Relaxed crystal structures

Bi3MnO7 (Pm), relaxed in r2SCAN+U:
{"group": "Pm", "cell": {"a": 6.497, "b": 7.457, "c": 6.574, "beta": 106.49}, "sites": [["Bi", "1a", 0, 0, 0], ["Bi", "1a", 0.4117, 0, 0.5174], ["Bi", "1b", 0.4147, 0.5, 0.588], ["Bi", "1b", 0.925, 0.5, 0.0148], ["Bi", "2c", 0.8626, 0.2435, 0.4502], ["Mn", "2c", 0.4404, 0.2571, 0.0298], ["O", "1a", 0.0214, 0, 0.3407], ["O", "1a", 0.3818, 0, 0.0771], ["O", "1a", 0.766, 0, 0.6155], ["O", "1b", 0.0376, 0.5, 0.3385], ["O", "1b", 0.4723, 0.5, 0.959], ["O", "1b", 0.7728, 0.5, 0.6953], ["O", "2c", 0.1376, 0.2884, 0.9895], ["O", "2c", 0.3917, 0.2169, 0.7356], ["O", "2c", 0.5142, 0.2881, 0.334], ["O", "2c", 0.753, 0.2466, 0.0818]]}

Mn2GeO4 (Pbam), relaxed in r2SCAN+U:
{"group": "Pbam", "cell": {"a": 5.251, "b": 9.352, "c": 2.943}, "sites": [["Mn", "4g", 0.0609, 0.3235, 0], ["Ge", "2b", 0, 0, 0.5], ["O", "4g", 0.2302, 0.0431, 0], ["O", "4h", 0.1303, 0.8139, 0.5]]}
